Relaxed structures from a DFT study of the L12 Al3Sc(111) / 3.5 C atoms per nm² / L12 Al3Sc(111) junction

They can include metastable forms and reference structures, such as a clean host or a free molecule. Learned potentials proposed many of the starting structures, and made any amorphous part.

One of the parted halves (36 Al and 12 Sc atoms), relaxed in r2SCAN with the first 24 atoms held:
48
Lattice="10.0101 0 0 -5.005 8.669 0 0 0 35" pbc="T T F"
Al 1.668 0 6.5
Sc 6.673 0 6.5
Al -0.834 1.445 6.5
Al 4.171 1.445 6.5
Sc 1.668 2.89 6.5
Al 6.673 2.89 6.5
Al -0.834 4.335 6.5
Al 4.171 4.335 6.5
Sc -3.337 5.779 6.5
Al 1.668 5.779 6.5
Al -0.834 7.224 6.5
Al 4.171 7.224 6.5
Sc 3.337 0 8.859
Al 8.342 0 8.859
Al 0.834 1.445 8.859
Al 5.839 1.445 8.859
Sc -1.668 2.89 8.859
Al 3.337 2.89 8.859
Al 0.834 4.335 8.859
Al 5.839 4.335 8.859
Al -1.668 5.779 8.859
Sc 3.337 5.779 8.859
Al -4.171 7.224 8.859
Al 0.834 7.224 8.859
Sc 0.001 0.001 11.211
Sc 5.006 2.889 11.212
Sc 0.002 5.78 11.212
Al 4.975 0 11.257
Al 2.52 1.416 11.261
Al 7.525 1.473 11.26
Al -0.029 2.89 11.256
Al -2.485 4.306 11.26
Al 2.52 4.363 11.261
Al 4.976 5.779 11.257
Al 2.521 7.196 11.261
Al -2.485 7.252 11.261
Sc 6.676 0 13.555
Sc 1.668 2.889 13.556
Sc -3.337 5.779 13.555
Al 1.7 0 13.697
Al 4.156 1.419 13.703
Al -0.848 1.471 13.7
Al 6.705 2.891 13.697
Al -0.849 4.309 13.7
Al 4.157 4.361 13.7
Al 1.7 5.78 13.698
Al -0.848 7.249 13.703
Al 4.157 7.199 13.698

One of the parted halves (54 Al, 3 C and 18 Sc atoms), relaxed in r2SCAN with the first 24 atoms held:
75
Lattice="10.0101 0 0 -5.005 8.669 0 0 0 35" pbc="T T F"
Al 4.915 0.079 25.555
Sc 9.92 0.079 25.555
Al 2.412 1.524 25.555
Al 7.418 1.524 25.555
Al -0.09 2.969 25.555
Sc 4.915 2.969 25.555
Al 2.412 4.414 25.555
Al 7.418 4.414 25.555
Sc -0.09 5.859 25.555
Al 4.915 5.859 25.555
Al -2.593 7.304 25.555
Al 2.412 7.304 25.555
Al 1.578 0.079 27.915
Sc 6.583 0.079 27.915
Al 4.081 1.524 27.915
Al 9.086 1.524 27.915
Sc 1.578 2.969 27.915
Al 6.583 2.969 27.915
Al -0.924 4.414 27.915
Al 4.081 4.414 27.915
Al 1.578 5.859 27.915
Sc 6.583 5.859 27.915
Al -0.924 7.304 27.915
Al 4.081 7.304 27.915
Al -1.679 5.794 15.709
Al 3.25 2.93 15.774
Al 5.801 4.309 15.831
Al 3.31 8.619 15.849
Al 0.837 1.446 15.902
Al 5.865 1.415 15.85
Sc -1.616 2.886 15.941
Al 0.853 4.355 15.941
Al 0.875 7.229 15.928
Al 5.801 7.21 15.942
Sc 3.381 0.02 15.966
Sc 3.336 5.766 16.138
C 6.608 2.892 17.105
C -3.412 8.662 17.158
Al 7.407 1.443 18.307
Al 7.348 4.367 18.334
Al -2.579 7.252 18.342
Al 2.355 1.443 18.365
Sc 4.802 2.844 18.37
Al -0.087 2.944 18.411
Al 2.324 4.333 18.355
Sc -0.127 5.801 18.442
Al 2.367 7.259 18.39
Al -0.057 8.634 18.386
Sc 9.863 0.019 18.504
Al 4.887 5.803 18.463
C 5.731 4.364 19.611
Al 1.571 0.099 20.84
Sc 6.587 0.095 20.762
Al 4.059 1.449 20.82
Al 9.07 1.569 20.792
Sc 1.589 2.945 20.768
Al 6.57 2.968 20.807
Al -0.889 4.412 20.816
Al 4.081 4.372 20.808
Al 1.592 5.85 20.772
Sc -3.398 5.927 20.843
Al -0.893 7.308 20.802
Al 4.054 7.33 20.851
Sc 3.244 0.059 23.175
Al 8.24 0.098 23.176
Al 0.743 1.525 23.178
Al 5.73 1.537 23.172
Al 3.266 2.951 23.181
Sc 8.252 2.986 23.165
Al 0.766 4.415 23.173
Al 5.746 4.408 23.216
Al -1.736 5.861 23.206
Sc 3.259 5.857 23.16
Al 0.75 7.296 23.173
Al 5.74 7.324 23.214

One of the parted halves (54 Al, 2 C and 18 Sc atoms), relaxed in r2SCAN with the first 24 atoms held:
74
Lattice="10.0101 0 0 -5.005 8.669 0 0 0 35" pbc="T T F"
Al 1.668 0 6.5
Sc 6.673 0 6.5
Al -0.834 1.445 6.5
Al 4.171 1.445 6.5
Sc 1.668 2.89 6.5
Al 6.673 2.89 6.5
Al -0.834 4.335 6.5
Al 4.171 4.335 6.5
Sc -3.337 5.779 6.5
Al 1.668 5.779 6.5
Al -0.834 7.224 6.5
Al 4.171 7.224 6.5
Sc 3.337 0 8.859
Al 8.342 0 8.859
Al 0.834 1.445 8.859
Al 5.839 1.445 8.859
Sc -1.668 2.89 8.859
Al 3.337 2.89 8.859
Al 0.834 4.335 8.859
Al 5.839 4.335 8.859
Al -1.668 5.779 8.859
Sc 3.337 5.779 8.859
Al -4.171 7.224 8.859
Al 0.834 7.224 8.859
Al 5 0.005 11.229
Al 2.498 1.442 11.23
Al 7.503 1.447 11.23
Al -0.005 2.884 11.229
Sc 4.998 2.898 11.233
Al 2.5 4.341 11.235
Al 7.506 4.334 11.23
Sc -0.002 5.779 11.232
Al 4.999 5.779 11.242
Al -2.504 7.224 11.23
Al 2.5 7.218 11.235
Sc 4.998 8.661 11.233
Sc 6.659 0.015 13.625
Al 9.172 1.407 13.581
Al 4.167 1.483 13.582
Sc 1.655 2.875 13.626
Al 6.67 2.895 13.572
Al -0.828 4.331 13.575
Al 4.162 4.334 13.616
Sc -3.331 5.78 13.641
Al 1.666 5.779 13.609
Al -0.828 7.228 13.575
Al 4.161 7.225 13.616
Al -3.34 8.664 13.572
Sc 3.375 0.016 15.908
Sc -1.63 2.874 15.908
Al -1.646 5.779 15.944
Al 0.826 1.432 16.028
Al 5.832 1.458 16.028
Al 3.273 2.924 15.998
Al 0.848 4.311 16.024
Sc 3.315 5.78 15.978
Al 0.848 7.249 16.024
Al 3.273 8.636 15.997
Al 5.819 4.364 16.05
Al 5.818 7.195 16.051
C 6.618 2.917 17.22
C -3.391 8.643 17.22
Sc -0.114 5.78 18.278
Sc 4.836 2.893 18.415
Sc 4.836 8.668 18.415
Al 2.379 1.442 18.471
Al 7.382 1.449 18.474
Al -0.073 2.918 18.547
Al 2.339 4.334 18.469
Al 7.432 4.332 18.483
Al -2.576 7.228 18.486
Al 2.339 7.226 18.47
Al -0.072 8.643 18.546
Al 4.904 5.78 18.673

One of the parted halves (36 Al, 1 C and 12 Sc atoms), relaxed in r2SCAN with the first 24 atoms held:
49
Lattice="10.0101 0 0 -5.005 8.669 0 0 0 35" pbc="T T F"
Al 4.915 0.079 25.555
Sc 9.92 0.079 25.555
Al 2.412 1.524 25.555
Al 7.418 1.524 25.555
Al -0.09 2.969 25.555
Sc 4.915 2.969 25.555
Al 2.412 4.414 25.555
Al 7.418 4.414 25.555
Sc -0.09 5.859 25.555
Al 4.915 5.859 25.555
Al -2.593 7.304 25.555
Al 2.412 7.304 25.555
Al 1.578 0.079 27.915
Sc 6.583 0.079 27.915
Al 4.081 1.524 27.915
Al 9.086 1.524 27.915
Sc 1.578 2.969 27.915
Al 6.583 2.969 27.915
Al -0.924 4.414 27.915
Al 4.081 4.414 27.915
Al 1.578 5.859 27.915
Sc 6.583 5.859 27.915
Al -0.924 7.304 27.915
Al 4.081 7.304 27.915
C 8.256 2.968 20.574
Al 1.605 0.045 20.682
Al 4.04 1.518 20.677
Al 4.039 4.418 20.677
Al 1.605 5.891 20.682
Al -0.908 7.342 20.681
Al 4.097 7.263 20.68
Sc 6.596 0.1 20.85
Al 9.226 1.277 20.793
Al 6.307 2.969 20.794
Al -0.784 4.659 20.791
Sc 6.596 5.836 20.85
Sc 1.555 2.968 20.85
Al 3.285 2.969 23.144
Sc 8.253 2.969 23.05
Al 0.723 7.27 23.142
Al 5.728 7.337 23.141
Sc 3.247 0.081 23.22
Al 8.264 0.062 23.172
Al 0.752 1.504 23.169
Al 5.73 1.529 23.17
Al 0.751 4.434 23.169
Al 5.73 4.409 23.17
Al -1.746 5.876 23.171
Sc 3.247 5.857 23.22
